Relaxed structures: Pnma IrSi(011) on P63mc BeO(10-10)

2 cells of IrSi(011) on 7 of BeO(10-10), with [1-11] along [1-21-6]; the film is strained by +5.0% and +0.6% in the plane and −2.9% along its normal. The learned potential PET-MAD placed the film on the substrate, for up to three pairs of terminations. DFT then relaxed up to 6 Å on each side of the interface, with the rest of the substrate held and the rest of the film rigid, and the same atoms of each slab alone.

The interface (98 Be, 32 Ir, 98 O and 32 Si atoms), relaxed in r2SCAN+rVV10:
260
Lattice="2.6887 8.7324 0 -8.0661 4.3662 0 0 0 40.32" pbc="T T F"
O -2.69 2.743 7.081
O -0.001 2.743 7.081
O -5.379 7.109 7.081
O -2.69 7.109 7.081
O -0.001 7.109 7.081
O -5.379 11.476 7.081
O -2.69 11.476 7.081
Be -5.379 4.226 7.303
Be -2.69 4.226 7.303
Be -0.002 4.226 7.303
Be -5.379 8.592 7.303
Be -2.69 8.592 7.303
Be -0.002 8.593 7.303
Be -5.379 12.959 7.303
Be -4.034 2.197 7.715
Be -1.345 2.197 7.715
Be -6.723 6.563 7.715
Be -4.034 6.563 7.715
Be -1.345 6.563 7.715
Be 1.344 6.563 7.715
Be -4.034 10.929 7.715
O -6.724 4.905 7.78
O -4.035 4.905 7.78
O -1.346 4.905 7.78
O 1.342 4.905 7.78
O -4.035 9.271 7.78
O -1.346 9.271 7.78
O 1.342 9.271 7.78
O -4.034 2.722 9.373
O -1.345 2.722 9.373
Be -6.722 4.351 9.404
Be -4.033 4.351 9.404
Be -1.344 4.351 9.404
O -6.723 7.088 9.373
O -4.034 7.088 9.373
O -1.345 7.088 9.373
O 1.343 7.088 9.373
Be -6.722 8.717 9.404
Be -4.033 8.717 9.404
Be -1.344 8.718 9.404
Be 1.344 8.717 9.404
O -4.034 11.454 9.373
O 0 0.537 10.131
Be -2.689 2.193 10.125
Be 0 2.193 10.125
O -5.377 4.903 10.131
O -2.689 4.903 10.131
O 0 4.903 10.131
Be -5.378 6.559 10.125
Be -2.689 6.559 10.125
Be 0 6.559 10.125
O -5.377 9.27 10.131
O -2.689 9.27 10.131
O 0 9.27 10.131
Be -5.378 10.925 10.125
Be -2.689 10.925 10.125
Be 0 0 11.686
O -2.689 2.716 11.686
O 0 2.716 11.686
Be -5.377 4.366 11.686
Be -2.689 4.366 11.686
Be 0 4.366 11.686
O -5.377 7.082 11.686
O -2.689 7.082 11.686
O 0 7.082 11.686
Be -5.377 8.732 11.686
Be -2.689 8.732 11.686
Be 0 8.732 11.686
O -5.377 11.448 11.686
O -2.689 11.448 11.686
Be -4.033 2.183 12.462
Be -1.344 2.183 12.462
O -6.722 4.899 12.462
O -4.033 4.899 12.462
O -1.344 4.899 12.462
O 1.344 4.899 12.462
Be -6.722 6.549 12.462
Be -4.033 6.549 12.462
Be -1.344 6.549 12.462
Be 1.344 6.549 12.462
O -4.033 9.265 12.462
O -1.344 9.265 12.462
O 1.344 9.265 12.462
Be -4.033 10.915 12.462
O -4.033 2.716 14.014
O -1.344 2.716 14.014
Be -6.722 4.366 14.014
Be -4.033 4.366 14.014
Be -1.344 4.366 14.014
Be 1.344 4.366 14.014
O -6.722 7.082 14.014
O -4.033 7.082 14.014
O -1.344 7.082 14.014
O 1.344 7.082 14.014
Be -4.033 8.732 14.014
Be -1.344 8.732 14.014
Be 1.344 8.732 14.014
O -4.033 11.448 14.014
O 0 0.533 14.791
Be -2.689 2.183 14.791
Be 0 2.183 14.791
O -5.377 4.899 14.791
O -2.689 4.899 14.791
O 0 4.899 14.791
Be -5.377 6.549 14.791
Be -2.689 6.549 14.791
Be 0 6.549 14.791
O -5.377 9.265 14.791
O -2.689 9.265 14.791
O 0 9.265 14.791
Be -5.377 10.915 14.791
Be -2.689 10.915 14.791
Be 0 0 16.343
O -2.689 2.716 16.343
O 0 2.716 16.343
Be -5.377 4.366 16.343
Be -2.689 4.366 16.343
Be 0 4.366 16.343
O -5.377 7.082 16.343
O -2.689 7.082 16.343
O 0 7.082 16.343
Be -5.377 8.732 16.343
Be -2.689 8.732 16.343
Be 0 8.732 16.343
O -5.377 11.448 16.343
O -2.689 11.448 16.343
Be -4.033 2.183 17.119
Be -1.344 2.183 17.119
O -6.722 4.899 17.119
O -4.033 4.899 17.119
O -1.344 4.899 17.119
O 1.344 4.899 17.119
Be -6.722 6.549 17.119
Be -4.033 6.549 17.119
Be -1.344 6.549 17.119
Be 1.344 6.549 17.119
O -4.033 9.265 17.119
O -1.344 9.265 17.119
O 1.344 9.265 17.119
Be -4.033 10.915 17.119
O -4.036 2.714 18.683
O -1.35 2.712 18.671
Be -6.721 4.362 18.676
Be -4.036 4.364 18.677
Be -1.352 4.369 18.665
Be 1.346 4.376 18.669
O -6.724 7.086 18.666
O -4.035 7.087 18.668
O -1.34 7.08 18.672
O 1.355 7.095 18.678
Be -4.035 8.749 18.684
Be -1.345 8.73 18.671
Be 1.353 8.742 18.681
O -4.031 11.444 18.693
Be -2.689 2.172 19.449
Be -0.012 2.175 19.415
O -5.399 4.9 19.447
O -2.689 4.888 19.41
O 0.006 4.906 19.421
Be -5.378 6.545 19.404
Be -2.687 6.524 19.415
Be 0.018 6.545 19.434
O -5.398 9.288 19.449
O -2.674 9.265 19.447
O -0.01 9.264 19.431
O 0.026 0.537 19.454
Be -5.381 10.928 19.472
Be -2.682 10.903 19.451
O -2.697 2.682 21.048
O -0.016 2.768 20.971
Be -5.322 4.372 21.045
Be -2.718 4.352 21.045
Be -0.063 4.4 20.974
O -5.371 7.145 20.975
O -2.709 7.079 20.994
O 0.023 7.07 20.993
Be -2.738 8.707 21.029
Be 0.062 8.708 20.991
Be -5.34 8.787 21.039
Be -0.02 0.035 21.078
O -2.658 11.438 21.061
O -5.353 11.494 21.081
O -4.031 4.953 21.63
Be -4.042 6.458 21.587
Be -1.355 6.452 21.623
Be -6.729 6.649 21.557
Be -1.328 2.11 21.732
O -1.373 4.92 21.662
O -4.032 9.312 21.672
O 1.349 9.315 21.655
Be -4.015 10.833 21.706
Be -1.298 10.761 21.74
O 1.29 4.945 21.802
O -6.691 5.092 21.843
O -1.322 9.094 21.807
Be 1.337 6.669 21.887
Si 0.996 4.774 23.537
Si -1.158 8.173 23.53
Si -6.551 5.448 23.635
Si -4.503 2.712 23.989
Ir -1.366 5.735 24.032
Ir -5.415 7.603 24.343
Ir 1.071 7.073 24.377
Ir -0.16 2.78 24.519
Ir 0.034 10.006 24.457
Ir -4.102 11.98 24.477
Ir -4.367 4.937 24.746
Ir -2.852 9.384 24.755
Si -3.15 7.019 25.034
Si -0.477 0.423 25.093
Si -2.348 3.654 25.075
Si -5.217 9.926 25.086
Si -0.618 6.51 26.15
Si -6.661 7.877 26.293
Si -6.012 4.369 26.404
Si -1.273 10.124 26.411
Ir 0.515 8.601 27.031
Ir -0.832 4.228 27.054
Ir -4.848 6.431 27.132
Ir -3.564 10.784 27.142
Ir 1.626 5.786 27.226
Ir -2.36 7.992 27.224
Ir 0.309 1.444 27.265
Ir -3.73 3.654 27.273
Si -2.573 5.718 27.939
Si -1.945 2.167 27.958
Si -4.64 8.697 27.958
Si -5.338 12.239 27.972
Si -5.496 3.17 29.053
Si -0.118 5.354 29.053
Si -6.166 6.717 29.057
Si -0.788 8.9 29.057
Ir -0.357 3.066 29.768
Ir -4.388 5.252 29.767
Ir 0.99 7.435 29.767
Ir -3.046 9.615 29.768
Ir -3.259 2.443 29.962
Ir -7.254 4.643 29.96
Ir -1.877 6.826 29.96
Ir -5.948 8.993 29.962
Si -1.451 0.96 30.696
Si -2.117 4.509 30.699
Si -4.14 7.51 30.696
Si -4.806 11.058 30.699
Si 0.431 4.111 31.927
Si -5.678 5.444 31.923
Si -0.301 7.627 31.923
Si -2.257 10.66 31.927
Ir 0.088 1.755 32.415
Ir -3.775 4.007 32.417
Ir 1.603 6.19 32.417
Ir -2.6 8.304 32.415
Ir -5.405 7.774 32.645
Ir -0.027 9.957 32.645
Ir -1.399 5.579 32.65
Ir -4.088 12.128 32.65
Si -1.567 3.283 33.286
Si -3.667 6.255 33.285
Si 1.71 8.438 33.285
Si -4.255 9.833 33.286

The strained slab of Pnma IrSi(011) alone (32 Ir and 32 Si atoms), relaxed in r2SCAN+rVV10:
64
Lattice="2.6887 8.7324 0 -8.0661 4.3662 0 0 0 23.04" pbc="T T F"
Si -4.479 2.728 6.749
Si 0.899 4.911 6.749
Si -6.53 5.719 6.748
Si -1.152 7.902 6.748
Ir -1.369 5.611 7.33
Ir -5.399 7.792 7.332
Ir -0.022 9.975 7.332
Ir -4.058 12.16 7.33
Ir -0.142 2.864 7.623
Ir -4.343 4.974 7.622
Ir 1.034 7.158 7.622
Ir -2.831 9.414 7.622
Si -0.499 0.51 8.073
Si -2.434 3.546 8.074
Si -3.188 7.059 8.073
Si -5.122 10.096 8.074
Si -5.999 4.411 9.319
Si -0.621 6.595 9.319
Si -6.628 7.974 9.319
Si -1.25 10.157 9.319
Ir -0.841 4.29 10.091
Ir -4.851 6.483 10.092
Ir 0.527 8.666 10.092
Ir -3.53 10.839 10.091
Ir 0.321 1.509 10.234
Ir -3.723 3.686 10.235
Ir 1.654 5.869 10.235
Ir -2.367 8.058 10.234
Si -1.943 2.217 10.958
Si -2.604 5.766 10.956
Si -4.631 8.766 10.958
Si -5.293 12.316 10.956
Si -5.496 3.242 12.047
Si -0.118 5.425 12.047
Si -6.166 6.788 12.05
Si -0.788 8.972 12.05
Ir -0.357 3.138 12.761
Ir -4.388 5.323 12.76
Ir 0.99 7.507 12.76
Ir -3.045 9.687 12.761
Ir -3.259 2.515 12.956
Ir -7.254 4.714 12.953
Ir -1.877 6.898 12.953
Ir -5.948 9.064 12.956
Si -1.451 1.032 13.69
Si -2.117 4.58 13.692
Si -4.14 7.581 13.69
Si -4.806 11.13 13.692
Si 0.432 4.183 14.92
Si -5.678 5.516 14.917
Si -0.301 7.699 14.917
Si -2.257 10.732 14.92
Ir 0.088 1.826 15.409
Ir -3.774 4.079 15.411
Ir 1.603 6.262 15.411
Ir -2.6 8.376 15.409
Ir -1.399 5.651 15.644
Ir -5.405 7.845 15.639
Ir -0.027 10.028 15.639
Ir -4.088 12.2 15.644
Si -1.566 3.355 16.28
Si -3.667 6.327 16.278
Si 1.71 8.51 16.278
Si -4.255 9.904 16.28
